Relaxed structures from a DFT study of Pt(MeCp)Me3 adsorbed on β-Si3N4(0001) with 6.0 NH2 and 6.0 NH per nm²

They can include metastable forms and reference structures, such as a clean host or a free molecule. Learned potentials proposed many of the starting structures, and made any amorphous part.

A slab (C9H61N69PtSi45), relaxed in r2SCAN+rVV10 with the first 60 atoms held:
185
Lattice="13.1581 0 0 -6.5791 11.3953 0 0 0 30" pbc="T T F"
H 10.907 0.976 5
H 6.859 1.361 5
H 1.971 1.461 5
H 4.328 4.775 5
H 0.28 5.159 5
H 8.55 5.26 5
H -2.251 8.573 5
H 6.859 8.957 5
H 1.971 9.058 5
H 4.546 1.866 5.36
H -0.657 2.727 5.36
H 9.268 3.005 5.359
H -2.033 5.664 5.36
H 5.922 6.525 5.36
H 2.689 6.803 5.359
H 4.546 9.463 5.36
H -0.657 10.323 5.36
H -3.89 10.602 5.359
N 8.772 0 6.197
Si 10.487 0.212 6.197
Si 7.731 1.379 6.197
Si 1.52 2.207 6.197
N -0.203 2.392 6.197
N 4.609 2.426 6.197
N 8.752 2.779 6.197
N 2.193 3.798 6.197
Si 3.908 4.011 6.197
Si 1.152 5.177 6.197
Si 8.099 6.006 6.197
N -1.97 6.225 6.197
N 6.376 6.191 6.197
N 2.173 6.577 6.197
N -4.386 7.597 6.197
Si -2.672 7.809 6.197
Si 7.731 8.975 6.197
Si 1.52 9.804 6.197
N -0.203 9.989 6.197
N 4.609 10.023 6.197
N -4.406 10.375 6.197
N 4.386 0 7.649
N 10.985 1.02 7.649
N 1.97 1.372 7.649
N 6.782 1.406 7.649
Si 5.059 1.591 7.649
Si -1.152 2.42 7.649
Si 9.251 3.586 7.649
N -2.193 3.799 7.649
N 4.406 4.818 7.649
N 0.203 5.205 7.649
N 8.549 5.171 7.649
Si -1.52 5.389 7.649
Si 5.427 6.218 7.649
Si 2.672 7.384 7.649
N 4.386 7.597 7.649
N -2.173 8.617 7.649
N 1.97 8.969 7.649
N 6.782 9.003 7.649
Si 5.059 9.188 7.649
Si -1.152 10.017 7.649
Si -3.908 11.183 7.649
N 8.772 0 9.132
Si 10.493 0.2 9.101
Si 7.738 1.39 9.102
Si 1.506 2.208 9.102
N -0.22 2.391 9.096
N 4.617 2.413 9.094
N 8.761 2.792 9.095
N 2.192 3.799 9.132
Si 3.914 3.999 9.102
Si 1.159 5.189 9.102
Si 8.085 6.006 9.101
N -1.962 6.211 9.095
N 6.361 6.19 9.093
N 2.18 6.59 9.095
N -4.387 7.597 9.132
Si -2.665 7.797 9.102
Si 7.737 8.988 9.103
Si 1.505 9.804 9.103
N -0.219 9.989 9.095
N 4.617 10.01 9.094
N -4.399 10.39 9.096
N 4.385 0.002 10.649
N 10.991 1.001 10.558
N 1.952 1.378 10.557
N 6.795 1.42 10.556
Si 5.075 1.589 10.556
Si -1.161 2.406 10.559
Si 9.247 3.601 10.558
N 4.412 4.801 10.554
N 0.217 5.218 10.558
N 8.533 5.174 10.555
Si -1.503 5.385 10.556
Si 5.415 6.207 10.553
Si 2.666 7.4 10.557
N 4.385 7.596 10.645
N -2.17 8.601 10.556
N 1.949 8.972 10.557
N 6.794 9.019 10.557
Si 5.074 9.183 10.555
Si -1.165 10.006 10.556
Si -3.912 11.2 10.557
N -2.191 3.797 10.654
N -0.152 2.421 11.944
N 4.566 2.456 11.937
N 8.754 2.722 11.94
N 6.424 6.227 11.93
N -2.024 6.252 11.934
N 2.176 6.524 11.94
N -0.162 10.014 11.94
N 4.555 10.044 11.937
N -4.407 10.325 11.94
Si 10.468 0.22 12.015
Si 7.721 1.362 12.02
Si 1.546 2.212 12.021
Si 3.904 4.031 12.023
Si 1.146 5.163 12.022
Si 8.116 6.013 12.014
Si -2.683 7.827 12.02
Si 7.721 8.963 12.021
Si 1.531 9.801 12.021
N 2.198 3.802 12.191
N -4.387 7.601 12.184
N 2.186 11.391 12.182
H 4.156 1.822 12.621
H 9.511 2.673 12.621
H -0.484 3.124 12.605
H -2.446 5.621 12.614
H 2.935 6.479 12.62
H 6.082 6.901 12.614
H 4.138 9.41 12.617
H -3.652 10.282 12.623
H -0.504 10.687 12.624
N 10.918 1.121 13.42
N 6.722 1.295 13.43
N 2.112 1.381 13.426
N 4.36 4.94 13.414
N 0.127 5.098 13.417
N 8.67 5.177 13.423
N -2.24 8.721 13.432
N 6.72 8.893 13.428
N 2.092 8.972 13.431
H 11.906 1.308 13.511
H 8.352 4.226 13.547
H 5.339 5.15 13.538
H -0.533 5.858 13.514
H 1.805 0.435 13.593
H 6.062 2.046 13.573
H 1.78 8.021 13.569
H -1.259 8.916 13.57
H 6.049 9.635 13.563
H 10.539 0.76 14.285
H 7.215 1.065 14.282
H 2.159 1.928 14.273
H 3.914 4.683 14.282
H 0.607 4.922 14.29
H 8.59 5.709 14.279
H -2.671 8.388 14.284
H 7.212 8.676 14.284
H 2.029 9.508 14.285
H -2.145 4.104 14.766
H -0.082 2.367 14.875
H 2.304 3.99 15.29
H 9.81 3.141 15.611
C 10.671 3.8 15.756
C -0.303 2.422 15.93
H 2.445 5.6 16.027
H -0.733 6.047 15.961
C 2.317 4.537 16.238
H 10.326 4.684 16.297
C -1.413 3.093 16.504
H 0.764 6.737 16.627
H 3.162 4.19 16.837
C -0.072 6.068 16.831
H 1.369 1.247 16.869
C 0.473 1.836 16.988
Pt 0.549 4.141 17.22
H -0.623 6.446 17.695
C -1.314 2.95 17.928
C -0.16 2.157 18.212
H 2.006 5.925 18.547
H 11.138 3.33 18.649
C 1.493 5.008 18.836
H 0.189 1.879 19.195
H 2.224 4.305 19.239
H 0.749 5.241 19.6

A slab (C9H61N69PtSi45), relaxed in r2SCAN+rVV10 with the first 60 atoms held:
185
Lattice="13.1581 0 0 -6.5791 11.3953 0 0 0 30" pbc="T T F"
H 10.907 0.976 5
H 6.859 1.361 5
H 1.971 1.461 5
H 4.328 4.775 5
H 0.28 5.159 5
H 8.55 5.26 5
H -2.251 8.573 5
H 6.859 8.957 5
H 1.971 9.058 5
H 4.546 1.866 5.36
H -0.657 2.727 5.36
H 9.268 3.005 5.359
H -2.033 5.664 5.36
H 5.922 6.525 5.36
H 2.689 6.803 5.359
H 4.546 9.463 5.36
H -0.657 10.323 5.36
H -3.89 10.602 5.359
N 8.772 0 6.197
Si 10.487 0.212 6.197
Si 7.731 1.379 6.197
Si 1.52 2.207 6.197
N -0.203 2.392 6.197
N 4.609 2.426 6.197
N 8.752 2.779 6.197
N 2.193 3.798 6.197
Si 3.908 4.011 6.197
Si 1.152 5.177 6.197
Si 8.099 6.006 6.197
N -1.97 6.225 6.197
N 6.376 6.191 6.197
N 2.173 6.577 6.197
N -4.386 7.597 6.197
Si -2.672 7.809 6.197
Si 7.731 8.975 6.197
Si 1.52 9.804 6.197
N -0.203 9.989 6.197
N 4.609 10.023 6.197
N -4.406 10.375 6.197
N 4.386 0 7.649
N 10.985 1.02 7.649
N 1.97 1.372 7.649
N 6.782 1.406 7.649
Si 5.059 1.591 7.649
Si -1.152 2.42 7.649
Si 9.251 3.586 7.649
N -2.193 3.799 7.649
N 4.406 4.818 7.649
N 0.203 5.205 7.649
N 8.549 5.171 7.649
Si -1.52 5.389 7.649
Si 5.427 6.218 7.649
Si 2.672 7.384 7.649
N 4.386 7.597 7.649
N -2.173 8.617 7.649
N 1.97 8.969 7.649
N 6.782 9.003 7.649
Si 5.059 9.188 7.649
Si -1.152 10.017 7.649
Si -3.908 11.183 7.649
N 8.773 0.001 9.132
Si 10.494 0.201 9.103
Si 7.738 1.391 9.102
Si 1.506 2.208 9.101
N -0.219 2.392 9.095
N 4.617 2.413 9.095
N 8.76 2.792 9.096
N 2.193 3.799 9.131
Si 3.913 3.999 9.102
Si 1.159 5.189 9.102
Si 8.085 6.006 9.103
N -1.962 6.211 9.095
N 6.36 6.19 9.095
N 2.181 6.591 9.095
N -4.386 7.597 9.131
Si -2.665 7.797 9.1
Si 7.738 8.987 9.102
Si 1.507 9.805 9.102
N -0.218 9.99 9.093
N 4.617 10.01 9.096
N -4.399 10.389 9.095
N 10.991 1.003 10.557
N 1.952 1.377 10.556
N 6.794 1.42 10.557
Si 5.074 1.588 10.557
Si -1.163 2.409 10.557
Si 9.245 3.603 10.558
N -2.193 3.798 10.65
N 4.411 4.801 10.556
N 0.215 5.218 10.556
N 8.531 5.175 10.557
Si -1.505 5.386 10.557
Si 5.417 6.206 10.557
Si 2.668 7.399 10.557
N -2.166 8.601 10.552
N 1.954 8.973 10.556
N 6.795 9.016 10.557
Si 5.075 9.184 10.558
Si -1.163 10.007 10.553
Si -3.914 11.198 10.557
N 4.385 0.001 10.651
N 4.387 7.596 10.65
N -0.157 2.421 11.939
N 4.563 2.453 11.94
N 8.751 2.728 11.941
N 6.422 6.212 11.94
N -2.019 6.251 11.938
N 2.173 6.525 11.94
N -0.152 10.03 11.933
N 4.564 10.05 11.94
N -4.407 10.321 11.94
Si 10.48 0.228 12.021
Si 7.725 1.364 12.018
Si 1.538 2.213 12.016
Si 3.899 4.027 12.021
Si 1.143 5.162 12.02
Si 8.117 6.005 12.023
Si -2.685 7.824 12.012
Si 7.722 8.957 12.021
Si 1.542 9.808 12.018
N 8.775 0.003 12.184
N 2.195 3.8 12.181
N 8.771 7.595 12.181
H 4.141 1.821 12.62
H 9.507 2.687 12.624
H -0.492 3.103 12.62
H -2.44 5.618 12.618
H 2.928 6.481 12.624
H 6.079 6.886 12.624
H 4.152 9.418 12.625
H -3.642 10.263 12.613
H -0.478 10.73 12.599
N 10.919 1.131 13.429
N 6.72 1.288 13.429
N 2.103 1.378 13.423
N 4.336 4.927 13.429
N 0.141 5.084 13.426
N 8.685 5.183 13.432
N -2.228 8.746 13.399
N 6.723 8.88 13.428
H -1.245 8.979 13.446
N 2.097 8.976 13.428
H 1.779 0.43 13.552
H 11.897 1.343 13.56
H 6.053 2.038 13.553
H 8.373 4.237 13.594
H 5.315 5.129 13.571
H -0.526 5.832 13.553
H 1.782 8.025 13.559
H 6.06 9.626 13.585
H 10.491 0.806 14.284
H 7.234 1.115 14.283
H 2.031 1.914 14.277
H 3.894 4.613 14.282
H 0.649 4.91 14.282
H 8.689 5.731 14.281
H -2.534 8.354 14.28
H 7.204 8.62 14.277
H 2.004 9.507 14.284
H -0.19 7.757 15.029
H -1.485 10.837 15.026
H -4.101 10.125 15.076
H -2.413 6.436 15.88
H -3.652 7.715 15.932
H 1.922 0.034 16.122
C -0.082 7.55 16.095
C -4.185 10.443 16.116
C -1.606 10.699 16.091
H -0.186 6.478 16.262
H 0.911 7.863 16.427
C -2.874 7.201 16.508
H -4.851 9.758 16.644
C -2.844 10.505 16.76
H 0.485 10.867 16.892
Pt -1.506 8.609 17.146
C -0.569 10.732 17.081
H -3.345 6.717 17.365
C -2.577 10.399 18.16
H -1.19 6.238 18.306
C -1.168 10.554 18.351
C -1.08 7.266 18.649
H -3.317 10.271 18.936
H -0.055 7.42 18.99
H -0.649 10.517 19.297
H -1.771 7.441 19.476

A slab (C9H61N69PtSi45), relaxed in r2SCAN+rVV10 with the first 60 atoms held:
185
Lattice="13.1581 0 0 -6.5791 11.3953 0 0 0 30" pbc="T T F"
H 10.907 0.976 5
H 6.859 1.361 5
H 1.971 1.461 5
H 4.328 4.775 5
H 0.28 5.159 5
H 8.55 5.26 5
H -2.251 8.573 5
H 6.859 8.957 5
H 1.971 9.058 5
H 4.546 1.866 5.36
H -0.657 2.727 5.36
H 9.268 3.005 5.359
H -2.033 5.664 5.36
H 5.922 6.525 5.36
H 2.689 6.803 5.359
H 4.546 9.463 5.36
H -0.657 10.323 5.36
H -3.89 10.602 5.359
N 8.772 0 6.197
Si 10.487 0.212 6.197
Si 7.731 1.379 6.197
Si 1.52 2.207 6.197
N -0.203 2.392 6.197
N 4.609 2.426 6.197
N 8.752 2.779 6.197
N 2.193 3.798 6.197
Si 3.908 4.011 6.197
Si 1.152 5.177 6.197
Si 8.099 6.006 6.197
N -1.97 6.225 6.197
N 6.376 6.191 6.197
N 2.173 6.577 6.197
N -4.386 7.597 6.197
Si -2.672 7.809 6.197
Si 7.731 8.975 6.197
Si 1.52 9.804 6.197
N -0.203 9.989 6.197
N 4.609 10.023 6.197
N -4.406 10.375 6.197
N 4.386 0 7.649
N 10.985 1.02 7.649
N 1.97 1.372 7.649
N 6.782 1.406 7.649
Si 5.059 1.591 7.649
Si -1.152 2.42 7.649
Si 9.251 3.586 7.649
N -2.193 3.799 7.649
N 4.406 4.818 7.649
N 0.203 5.205 7.649
N 8.549 5.171 7.649
Si -1.52 5.389 7.649
Si 5.427 6.218 7.649
Si 2.672 7.384 7.649
N 4.386 7.597 7.649
N -2.173 8.617 7.649
N 1.97 8.969 7.649
N 6.782 9.003 7.649
Si 5.059 9.188 7.649
Si -1.152 10.017 7.649
Si -3.908 11.183 7.649
N 8.772 -0.001 9.131
Si 10.493 0.2 9.103
Si 7.738 1.39 9.102
Si 1.506 2.208 9.102
N -0.219 2.392 9.095
N 4.618 2.414 9.095
N 8.76 2.791 9.094
N 2.193 3.799 9.132
Si 3.914 3.999 9.103
Si 1.159 5.189 9.102
Si 8.085 6.006 9.102
N -1.961 6.212 9.095
N 6.36 6.19 9.096
N 2.182 6.59 9.095
N -4.386 7.597 9.13
Si -2.665 7.797 9.102
Si 7.738 8.987 9.101
Si 1.505 9.805 9.101
N -0.22 9.989 9.094
N 4.617 10.009 9.095
N -4.4 10.389 9.095
N 4.384 0.001 10.647
N 10.991 1.002 10.557
N 1.951 1.377 10.557
N 6.795 1.42 10.556
Si 5.075 1.587 10.556
Si -1.163 2.408 10.557
Si 9.248 3.601 10.555
N -2.192 3.799 10.649
N 4.411 4.801 10.559
N 0.217 5.217 10.556
N 8.532 5.173 10.553
Si -1.504 5.386 10.557
Si 5.418 6.206 10.559
Si 2.666 7.4 10.558
N -2.17 8.6 10.556
N 1.949 8.972 10.555
N 6.795 9.016 10.556
Si 5.076 9.184 10.557
Si -1.166 10.006 10.554
Si -3.913 11.199 10.556
N 4.387 7.596 10.656
N -0.158 2.418 11.939
N 4.562 2.451 11.939
N 8.755 2.721 11.935
N 6.426 6.214 11.942
N -2.014 6.252 11.938
N 2.174 6.519 11.939
N -0.162 10.02 11.936
N 4.56 10.05 11.938
N -4.405 10.322 11.938
Si 10.475 0.228 12.02
Si 7.723 1.363 12.02
Si 1.537 2.207 12.021
Si 3.898 4.023 12.02
Si 1.142 5.157 12.02
Si 8.124 6.003 12.02
Si -2.68 7.824 12.02
Si 7.727 8.958 12.017
Si 1.531 9.809 12.015
N 8.771 -0.001 12.182
N 2.194 3.797 12.187
N -4.385 7.595 12.182
H 4.147 1.817 12.622
H 9.508 2.682 12.621
H -0.498 3.096 12.621
H -2.438 5.62 12.618
H 2.933 6.472 12.617
H 6.092 6.901 12.617
H 4.129 9.418 12.611
H -3.648 10.276 12.62
H -0.502 10.695 12.62
N 10.916 1.123 13.432
N 6.724 1.293 13.429
N 2.099 1.376 13.429
N 4.345 4.921 13.436
N 0.139 5.083 13.425
N 8.705 5.167 13.414
N -2.245 8.726 13.429
N 6.719 8.893 13.42
N 2.083 8.967 13.415
H 8.387 4.218 13.549
H 5.332 5.114 13.547
H 1.761 8.02 13.548
H 1.793 0.423 13.564
H 11.895 1.333 13.565
H 6.061 2.042 13.569
H -0.534 5.823 13.565
H -1.267 8.934 13.57
H 6.068 9.654 13.555
H 10.486 0.798 14.286
H 7.219 1.073 14.282
H 2.044 1.91 14.284
H 3.962 4.532 14.288
H 0.62 4.847 14.281
H 8.638 5.697 14.273
H -2.685 8.407 14.281
H 7.19 8.638 14.278
H 2.072 9.493 14.277
H 4.421 8.088 14.63
H 2.562 6.25 15.097
H 6.718 6.42 15.141
C 4.272 8.292 15.679
H 1.298 7.171 15.918
C 2.272 6.69 16.053
H 5.825 9.855 16.138
C 7.024 6.452 16.188
H 7.851 7.157 16.31
H 7.361 5.46 16.492
C 3.291 7.681 16.5
C 5.024 9.217 16.48
H 4.759 4.64 16.57
H 2.143 5.888 16.783
Pt 5.404 7.077 17.292
C 4.999 5.076 17.544
C 3.445 8.208 17.828
C 4.503 9.162 17.798
H 5.843 4.536 17.972
H 4.141 4.976 18.211
H 4.868 9.723 18.645
H 2.836 7.956 18.682
H 7.34 6.038 18.794
C 6.653 6.874 18.919
H 7.232 7.793 19.031
H 6.053 6.71 19.816

A slab (C9H61N69PtSi45), relaxed in r2SCAN+rVV10 with the first 60 atoms held:
185
Lattice="13.1581 0 0 -6.5791 11.3953 0 0 0 30" pbc="T T F"
H 10.907 0.976 5
H 6.859 1.361 5
H 1.971 1.461 5
H 4.328 4.775 5
H 0.28 5.159 5
H 8.55 5.26 5
H -2.251 8.573 5
H 6.859 8.957 5
H 1.971 9.058 5
H 4.546 1.866 5.36
H -0.657 2.727 5.36
H 9.268 3.005 5.359
H -2.033 5.664 5.36
H 5.922 6.525 5.36
H 2.689 6.803 5.359
H 4.546 9.463 5.36
H -0.657 10.323 5.36
H -3.89 10.602 5.359
N 8.772 0 6.197
Si 10.487 0.212 6.197
Si 7.731 1.379 6.197
Si 1.52 2.207 6.197
N -0.203 2.392 6.197
N 4.609 2.426 6.197
N 8.752 2.779 6.197
N 2.193 3.798 6.197
Si 3.908 4.011 6.197
Si 1.152 5.177 6.197
Si 8.099 6.006 6.197
N -1.97 6.225 6.197
N 6.376 6.191 6.197
N 2.173 6.577 6.197
N -4.386 7.597 6.197
Si -2.672 7.809 6.197
Si 7.731 8.975 6.197
Si 1.52 9.804 6.197
N -0.203 9.989 6.197
N 4.609 10.023 6.197
N -4.406 10.375 6.197
N 4.386 0 7.649
N 10.985 1.02 7.649
N 1.97 1.372 7.649
N 6.782 1.406 7.649
Si 5.059 1.591 7.649
Si -1.152 2.42 7.649
Si 9.251 3.586 7.649
N -2.193 3.799 7.649
N 4.406 4.818 7.649
N 0.203 5.205 7.649
N 8.549 5.171 7.649
Si -1.52 5.389 7.649
Si 5.427 6.218 7.649
Si 2.672 7.384 7.649
N 4.386 7.597 7.649
N -2.173 8.617 7.649
N 1.97 8.969 7.649
N 6.782 9.003 7.649
Si 5.059 9.188 7.649
Si -1.152 10.017 7.649
Si -3.908 11.183 7.649
N 8.772 0 9.132
Si 10.493 0.201 9.103
Si 7.737 1.39 9.103
Si 1.505 2.208 9.1
N -0.22 2.392 9.095
N 4.617 2.413 9.095
N 8.759 2.792 9.095
N 2.193 3.798 9.132
Si 3.914 3.998 9.103
Si 1.159 5.189 9.102
Si 8.084 6.006 9.103
N -1.962 6.211 9.095
N 6.36 6.19 9.095
N 2.181 6.591 9.095
N -4.386 7.597 9.133
Si -2.665 7.797 9.101
Si 7.737 8.987 9.102
Si 1.506 9.805 9.102
N -0.219 9.989 9.095
N 4.617 10.01 9.095
N -4.398 10.388 9.093
N 4.387 0.001 10.649
N 10.992 1.002 10.558
N 1.949 1.374 10.553
N 6.795 1.42 10.558
Si 5.075 1.589 10.558
Si -1.163 2.409 10.557
Si 9.245 3.601 10.557
N 10.964 3.798 10.648
N 4.41 4.8 10.557
N 0.215 5.219 10.556
N 8.53 5.174 10.557
Si -1.504 5.384 10.555
Si 5.415 6.206 10.557
Si 2.667 7.4 10.557
N 4.386 7.597 10.649
N -2.167 8.598 10.556
N 1.952 8.973 10.557
N 6.794 9.018 10.557
Si 5.074 9.183 10.557
Si -1.162 10.005 10.556
Si -3.911 11.198 10.553
N -0.156 2.428 11.938
N 4.562 2.454 11.94
N 8.753 2.724 11.939
N -2.022 6.247 11.936
N 6.422 6.219 11.937
N 2.175 6.524 11.939
N -0.158 10.018 11.939
N 4.559 10.047 11.939
N -4.394 10.309 11.932
Si 10.475 0.227 12.02
Si 7.721 1.363 12.023
Si 1.539 2.212 12.013
Si 3.898 4.028 12.024
Si 1.143 5.163 12.021
Si 8.115 6.005 12.021
Si -2.682 7.82 12.016
Si 7.723 8.955 12.018
Si 1.537 9.805 12.02
N 8.771 0 12.186
N 2.192 3.8 12.187
N 8.772 7.594 12.188
H 4.144 1.822 12.624
H 9.508 2.682 12.623
H -0.486 3.122 12.61
H -2.439 5.613 12.617
H 2.933 6.476 12.62
H 6.077 6.889 12.624
H 4.136 9.414 12.617
H -3.623 10.247 12.598
H -0.495 10.7 12.618
H 1.799 0.378 13.444
N 10.922 1.13 13.425
N 2.1 1.341 13.392
N 6.719 1.29 13.429
N 4.336 4.933 13.428
N 0.136 5.096 13.423
N 8.674 5.172 13.43
N -2.235 8.721 13.425
N 6.723 8.899 13.426
N 2.098 8.973 13.428
H 11.899 1.369 13.528
H -0.533 5.843 13.545
H -1.252 8.926 13.541
H 6.041 9.634 13.55
H 6.047 2.03 13.572
H 8.357 4.222 13.563
H 5.316 5.13 13.572
H 1.793 8.02 13.561
H 10.522 0.796 14.291
H 7.207 1.064 14.285
H 2.017 1.808 14.284
H 3.888 4.627 14.281
H 0.627 4.892 14.283
H 8.602 5.709 14.283
H -2.639 8.365 14.28
H 7.209 8.689 14.286
H 2.037 9.507 14.283
H -3.905 10.441 15.099
H 2.128 3.613 15.16
H 0.356 0.519 15.401
H 4.045 1.28 15.363
H 4.527 2.874 15.984
C 2.075 3.764 16.242
H -4.378 9.155 16.214
C -3.962 10.166 16.152
C 4.166 1.883 16.265
C 0.707 0.515 16.422
H 1.089 4.156 16.5
H 2.83 4.498 16.528
H -2.944 10.128 16.543
H 4.898 1.418 16.93
C -4.805 11.117 16.93
Pt 2.35 1.977 17.237
H -0.68 1.95 17.447
C 0.146 1.258 17.513
H 4.198 3.64 18.179
C -4.691 11.386 18.328
C 3.354 3.117 18.628
C 0.866 0.93 18.683
H -3.983 10.926 19
H 2.669 3.848 19.059
H 3.723 2.454 19.412
H 0.694 1.335 19.669
